Relaxed structures: Pnma TcP3(100) on Pm-3m K3OI(100)

5 cells of TcP3(100) on 3 of K3OI(100), with [001] along [010]; the film is strained by +2.5% and +1.6% in the plane and −0.6% along its normal. The learned potential PET-MAD placed the film on the substrate, for up to three pairs of terminations. DFT then relaxed up to 6 Å on each side of the interface, with the rest of the substrate held and the rest of the film rigid, and the same atoms of each slab alone.

The interface (12 I, 36 K, 12 O, 90 P and 30 Tc atoms), relaxed in r2SCAN+rVV10:
180
Lattice="5.2581 0 0 0 15.7744 0 0 0 56" pbc="T T F"
K 2.632 2.629 6.803
K 2.632 7.887 6.803
K 2.632 13.145 6.803
I 5.254 0.002 6.894
I 5.254 5.26 6.894
I 5.254 10.518 6.894
O 2.634 2.631 9.33
O 2.634 7.889 9.33
O 2.634 13.147 9.33
K 2.624 0.001 9.392
K 0.012 2.636 9.388
K 2.624 5.259 9.392
K 0.012 7.894 9.388
K 2.624 10.517 9.392
K 0.012 13.152 9.388
I 0 0 11.986
K 2.629 2.629 11.986
I 0 5.258 11.986
K 2.629 7.887 11.986
I 0 10.516 11.986
K 2.629 13.145 11.986
K 2.629 0 14.615
K 0 2.629 14.615
O 2.629 2.629 14.615
K 2.629 5.258 14.615
K 0 7.887 14.615
O 2.629 7.887 14.615
K 2.629 10.516 14.615
K 0 13.145 14.615
O 2.629 13.145 14.615
I 0 0 17.244
K 2.629 2.629 17.244
I 0 5.258 17.244
K 2.629 7.887 17.244
I 0 10.516 17.244
K 2.629 13.145 17.244
K 2.629 0 19.873
K 0 2.629 19.873
O 2.629 2.629 19.873
K 2.629 5.258 19.873
K 0 7.887 19.873
O 2.629 7.887 19.873
K 2.629 10.516 19.873
K 0 13.145 19.873
O 2.629 13.145 19.873
I 0.004 0.008 22.343
K 2.6 7.892 22.353
K 2.648 2.552 22.459
I 5.237 5.415 22.546
K 2.641 13.22 22.533
I 5.234 10.325 22.695
K 0.068 2.562 24.888
O 2.664 2.591 24.925
O 2.655 13.316 25.044
K 0.061 13.469 25.052
K 5.109 7.532 25.443
K 2.812 0.085 25.623
K 2.805 4.905 25.797
K 2.863 10.987 25.804
O 2.462 7.54 26.587
P 0.128 9.241 27.835
P 0.173 12.06 27.844
P 0.173 15.203 27.818
P 0.127 2.426 27.938
P 0.309 5.636 27.882
Tc 1.854 7.739 28.357
Tc 1.811 13.603 28.745
Tc 1.811 0.887 28.824
Tc 1.78 3.815 28.768
Tc 1.831 10.576 28.861
P 3.552 5.709 28.978
P 3.592 15.163 29.132
P 3.574 2.449 29.215
P 3.579 9.038 29.158
P 3.597 12.108 29.165
P 0.783 7.327 30.644
P 0.774 4.123 30.715
P 0.795 0.96 30.789
P 0.778 10.484 30.803
P 0.812 13.614 30.752
P 4.478 5.738 31.022
P 4.522 8.871 31.148
P 4.517 15.168 31.144
P 4.521 2.542 31.176
P 4.52 12.066 31.163
P 1.734 4.148 32.73
P 1.735 7.288 32.694
P 1.746 13.611 32.749
P 1.746 0.982 32.766
P 1.743 10.453 32.775
Tc 3.438 2.571 33.226
Tc 3.438 5.726 33.226
Tc 3.438 8.88 33.226
Tc 3.438 12.035 33.226
Tc 3.438 15.19 33.226
P 5.183 0.968 34.068
P 5.183 4.123 34.068
P 5.183 7.277 34.068
P 5.183 10.432 34.068
P 5.183 13.587 34.068
P 2.551 2.55 35.424
P 2.551 5.705 35.424
P 2.551 8.86 35.424
P 2.551 12.015 35.424
P 2.551 15.169 35.424
Tc 0.808 0.993 36.267
Tc 0.808 4.148 36.267
Tc 0.808 7.303 36.267
Tc 0.808 10.457 36.267
Tc 0.808 13.612 36.267
P 4.357 2.566 36.752
P 4.357 5.721 36.752
P 4.357 8.876 36.752
P 4.357 12.031 36.752
P 4.357 15.186 36.752
P 1.891 1.018 38.37
P 1.891 4.173 38.37
P 1.891 7.328 38.37
P 1.891 10.483 38.37
P 1.891 13.638 38.37
P 3.411 2.594 38.747
P 3.411 5.748 38.747
P 3.411 8.903 38.747
P 3.411 12.058 38.747
P 3.411 15.213 38.747
P 0.946 1.045 40.364
P 0.946 4.2 40.364
P 0.946 7.355 40.364
P 0.946 10.51 40.364
P 0.946 13.665 40.364
Tc 4.5 2.615 40.851
Tc 4.5 5.769 40.851
Tc 4.5 8.924 40.851
Tc 4.5 12.079 40.851
Tc 4.5 15.234 40.851
P 2.756 1.063 41.692
P 2.756 4.218 41.692
P 2.756 7.373 41.692
P 2.756 10.528 41.692
P 2.756 13.683 41.692
P 0.131 2.641 43.047
P 0.131 5.796 43.047
P 0.131 8.951 43.047
P 0.131 12.106 43.047
P 0.131 15.261 43.047
Tc 1.873 1.035 43.894
Tc 1.873 4.19 43.894
Tc 1.873 7.345 43.894
Tc 1.873 10.5 43.894
Tc 1.873 13.655 43.894
P 3.578 2.616 44.376
P 3.578 5.771 44.376
P 3.578 8.926 44.376
P 3.578 12.081 44.376
P 3.578 15.236 44.376
P 0.817 1.042 45.995
P 0.817 4.197 45.995
P 0.817 7.352 45.995
P 0.817 10.507 45.995
P 0.817 13.662 45.995
P 4.546 2.619 46.357
P 4.546 5.774 46.357
P 4.546 8.929 46.357
P 4.546 12.084 46.357
P 4.546 15.239 46.357
P 1.723 1.04 48.033
P 1.723 4.195 48.033
P 1.723 7.35 48.033
P 1.723 10.504 48.033
P 1.723 13.659 48.033
Tc 3.516 2.618 48.324
Tc 3.516 5.772 48.324
Tc 3.516 8.927 48.324
Tc 3.516 12.082 48.324
Tc 3.516 15.237 48.324
P 5.083 1.04 49.164
P 5.083 4.195 49.164
P 5.083 7.349 49.164
P 5.083 10.504 49.164
P 5.083 13.659 49.164

The strained slab of Pnma TcP3(100) alone (90 P and 30 Tc atoms), relaxed in r2SCAN+rVV10:
120
Lattice="5.2581 0 0 0 15.7744 0 0 0 34.56" pbc="T T F"
P 0.204 2.602 6.55
P 0.203 5.757 6.55
P 0.203 8.912 6.549
P 0.204 12.067 6.549
P 0.204 15.221 6.549
Tc 1.808 1.025 7.503
Tc 1.807 4.18 7.504
Tc 1.807 7.335 7.504
Tc 1.808 10.49 7.503
Tc 1.808 13.645 7.503
P 3.592 2.603 7.829
P 3.591 5.758 7.829
P 3.592 8.912 7.829
P 3.592 12.067 7.828
P 3.593 15.222 7.828
P 0.78 1.025 9.466
P 0.779 4.18 9.467
P 0.779 7.336 9.467
P 0.78 10.49 9.466
P 0.78 13.645 9.466
P 4.496 2.603 9.848
P 4.496 5.758 9.848
P 4.495 8.914 9.848
P 4.496 12.068 9.848
P 4.496 15.222 9.848
P 1.728 1.019 11.468
P 1.728 4.174 11.468
P 1.728 7.329 11.468
P 1.728 10.483 11.468
P 1.728 13.638 11.468
Tc 3.425 2.603 11.945
Tc 3.425 5.758 11.945
Tc 3.425 8.913 11.945
Tc 3.425 12.068 11.945
Tc 3.425 15.223 11.945
P 5.17 1 12.786
P 5.17 4.155 12.786
P 5.17 7.31 12.786
P 5.17 10.465 12.786
P 5.17 13.62 12.786
P 2.538 2.583 14.142
P 2.538 5.737 14.142
P 2.538 8.892 14.142
P 2.538 12.047 14.142
P 2.538 15.202 14.142
Tc 0.795 1.025 14.985
Tc 0.795 4.18 14.985
Tc 0.795 7.335 14.985
Tc 0.795 10.49 14.985
Tc 0.795 13.645 14.985
P 4.344 2.599 15.47
P 4.344 5.754 15.47
P 4.344 8.909 15.47
P 4.344 12.063 15.47
P 4.344 15.218 15.47
P 1.879 1.051 17.088
P 1.879 4.206 17.088
P 1.879 7.361 17.088
P 1.879 10.516 17.088
P 1.879 13.671 17.088
P 3.399 2.626 17.465
P 3.399 5.781 17.465
P 3.399 8.936 17.465
P 3.399 12.091 17.465
P 3.399 15.246 17.465
P 0.933 1.078 19.082
P 0.933 4.232 19.082
P 0.933 7.387 19.082
P 0.933 10.542 19.082
P 0.933 13.697 19.082
Tc 4.488 2.647 19.569
Tc 4.488 5.802 19.569
Tc 4.488 8.957 19.569
Tc 4.488 12.112 19.569
Tc 4.488 15.267 19.569
P 2.744 1.096 20.41
P 2.744 4.251 20.41
P 2.744 7.405 20.41
P 2.744 10.56 20.41
P 2.744 13.715 20.41
P 0.118 2.674 21.765
P 0.118 5.829 21.765
P 0.118 8.983 21.765
P 0.118 12.138 21.765
P 0.118 15.293 21.765
Tc 1.861 1.068 22.612
Tc 1.861 4.223 22.612
Tc 1.861 7.377 22.612
Tc 1.861 10.532 22.612
Tc 1.861 13.687 22.612
P 3.566 2.649 23.094
P 3.566 5.804 23.094
P 3.566 8.959 23.094
P 3.566 12.113 23.094
P 3.566 15.268 23.094
P 0.805 1.075 24.713
P 0.805 4.23 24.713
P 0.805 7.385 24.713
P 0.805 10.539 24.713
P 0.805 13.694 24.713
P 4.534 2.652 25.075
P 4.534 5.806 25.075
P 4.534 8.961 25.075
P 4.534 12.116 25.075
P 4.534 15.271 25.075
P 1.71 1.072 26.751
P 1.71 4.227 26.751
P 1.71 7.382 26.751
P 1.71 10.537 26.751
P 1.71 13.692 26.751
Tc 3.503 2.65 27.042
Tc 3.503 5.805 27.042
Tc 3.503 8.96 27.042
Tc 3.503 12.115 27.042
Tc 3.503 15.27 27.042
P 5.07 1.072 27.882
P 5.07 4.227 27.882
P 5.07 7.382 27.882
P 5.07 10.537 27.882
P 5.07 13.692 27.882

The interface (12 I, 36 K, 12 O, 90 P and 30 Tc atoms), relaxed in r2SCAN+rVV10:
180
Lattice="5.2581 0 0 0 15.7744 0 0 0 56" pbc="T T F"
K 2.631 0.004 6.665
K 0.005 2.63 6.669
K 2.631 5.262 6.665
K 0.005 7.888 6.669
K 2.631 10.52 6.665
K 0.005 13.146 6.669
O 2.628 2.628 6.801
O 2.628 7.886 6.801
O 2.628 13.144 6.801
I 5.256 5.254 9.308
I 5.256 10.512 9.308
I 5.256 15.771 9.308
K 2.623 2.627 9.377
K 2.623 7.885 9.377
K 2.623 13.143 9.377
K 2.629 0 11.986
K 0 2.629 11.986
O 2.629 2.629 11.986
K 2.629 5.258 11.986
K 0 7.887 11.986
O 2.629 7.887 11.986
K 2.629 10.516 11.986
K 0 13.145 11.986
O 2.629 13.145 11.986
I 0 0 14.615
K 2.629 2.629 14.615
I 0 5.258 14.615
K 2.629 7.887 14.615
I 0 10.516 14.615
K 2.629 13.145 14.615
K 2.629 0 17.244
K 0 2.629 17.244
O 2.629 2.629 17.244
K 2.629 5.258 17.244
K 0 7.887 17.244
O 2.629 7.887 17.244
K 2.629 10.516 17.244
K 0 13.145 17.244
O 2.629 13.145 17.244
I 0 0 19.873
K 2.629 2.629 19.873
I 0 5.258 19.873
K 2.629 7.887 19.873
I 0 10.516 19.873
K 2.629 13.145 19.873
O 2.616 13.146 22.412
K 2.622 0.001 22.487
O 2.614 2.628 22.509
O 2.614 7.889 22.513
K 2.621 10.518 22.5
K 5.244 13.144 22.473
K 5.242 2.666 22.587
K 5.241 7.855 22.591
K 2.625 5.258 22.7
K 2.58 13.158 24.947
I 5.246 10.614 25.024
I 5.245 15.685 25.008
K 2.571 2.436 25.102
K 2.568 8.072 25.108
I 0.005 5.252 25.283
P 2.84 0.523 28.014
P 2.838 3.66 28.024
P 2.838 6.816 28.022
P 2.84 9.95 28.016
P 2.837 13.124 28.049
Tc 4.46 5.238 28.924
Tc 4.457 11.537 28.943
Tc 4.458 14.713 28.944
Tc 4.464 2.082 28.962
Tc 4.464 8.393 28.963
P 0.982 0.513 29.296
P 0.981 3.66 29.292
P 0.982 6.815 29.292
P 0.982 9.962 29.296
P 0.972 13.124 29.299
P 3.434 2.083 30.924
P 3.443 5.238 30.911
P 3.434 8.393 30.924
P 3.436 11.546 30.918
P 3.437 14.705 30.918
P 1.895 0.506 31.308
P 1.896 3.666 31.305
P 1.896 6.812 31.306
P 1.895 9.971 31.308
P 1.895 13.126 31.308
P 4.386 2.079 32.924
P 4.386 5.233 32.919
P 4.386 8.387 32.925
P 4.386 11.543 32.922
P 4.386 14.697 32.922
Tc 0.824 0.508 33.4
Tc 0.824 3.662 33.4
Tc 0.824 6.817 33.4
Tc 0.824 9.972 33.4
Tc 0.824 13.127 33.4
P 2.57 2.06 34.242
P 2.57 5.214 34.242
P 2.57 8.369 34.242
P 2.57 11.524 34.242
P 2.57 14.679 34.242
P 5.196 0.487 35.597
P 5.196 3.642 35.597
P 5.196 6.797 35.597
P 5.196 9.951 35.597
P 5.196 13.106 35.597
Tc 3.453 2.085 36.44
Tc 3.453 5.24 36.44
Tc 3.453 8.394 36.44
Tc 3.453 11.549 36.44
Tc 3.453 14.704 36.44
P 1.744 0.503 36.926
P 1.744 3.658 36.926
P 1.744 6.813 36.926
P 1.744 9.968 36.926
P 1.744 13.123 36.926
P 4.537 2.11 38.543
P 4.537 5.265 38.543
P 4.537 8.42 38.543
P 4.537 11.575 38.543
P 4.537 14.73 38.543
P 0.798 0.53 38.92
P 0.798 3.685 38.92
P 0.798 6.84 38.92
P 0.798 9.995 38.92
P 0.798 13.15 38.92
P 3.591 2.137 40.538
P 3.591 5.292 40.538
P 3.591 8.447 40.538
P 3.591 11.601 40.538
P 3.591 14.756 40.538
Tc 1.888 0.551 41.024
Tc 1.888 3.706 41.024
Tc 1.888 6.861 41.024
Tc 1.888 10.016 41.024
Tc 1.888 13.171 41.024
P 0.143 2.155 41.866
P 0.143 5.31 41.866
P 0.143 8.465 41.866
P 0.143 11.62 41.866
P 0.143 14.775 41.866
P 2.776 0.578 43.22
P 2.776 3.733 43.22
P 2.776 6.888 43.22
P 2.776 10.043 43.22
P 2.776 13.198 43.22
Tc 4.518 2.127 44.068
Tc 4.518 5.282 44.068
Tc 4.518 8.437 44.068
Tc 4.518 11.592 44.068
Tc 4.518 14.746 44.068
P 0.965 0.553 44.55
P 0.965 3.708 44.55
P 0.965 6.863 44.55
P 0.965 10.018 44.55
P 0.965 13.173 44.55
P 3.462 2.134 46.168
P 3.462 5.289 46.168
P 3.462 8.444 46.168
P 3.462 11.599 46.168
P 3.462 14.754 46.168
P 1.933 0.556 46.53
P 1.933 3.711 46.53
P 1.933 6.866 46.53
P 1.933 10.021 46.53
P 1.933 13.175 46.53
P 4.368 2.132 48.206
P 4.368 5.287 48.206
P 4.368 8.441 48.206
P 4.368 11.596 48.206
P 4.368 14.751 48.206
Tc 0.903 0.554 48.497
Tc 0.903 3.709 48.497
Tc 0.903 6.864 48.497
Tc 0.903 10.019 48.497
Tc 0.903 13.174 48.497
P 2.47 2.131 49.337
P 2.47 5.286 49.337
P 2.47 8.441 49.337
P 2.47 11.596 49.337
P 2.47 14.751 49.337
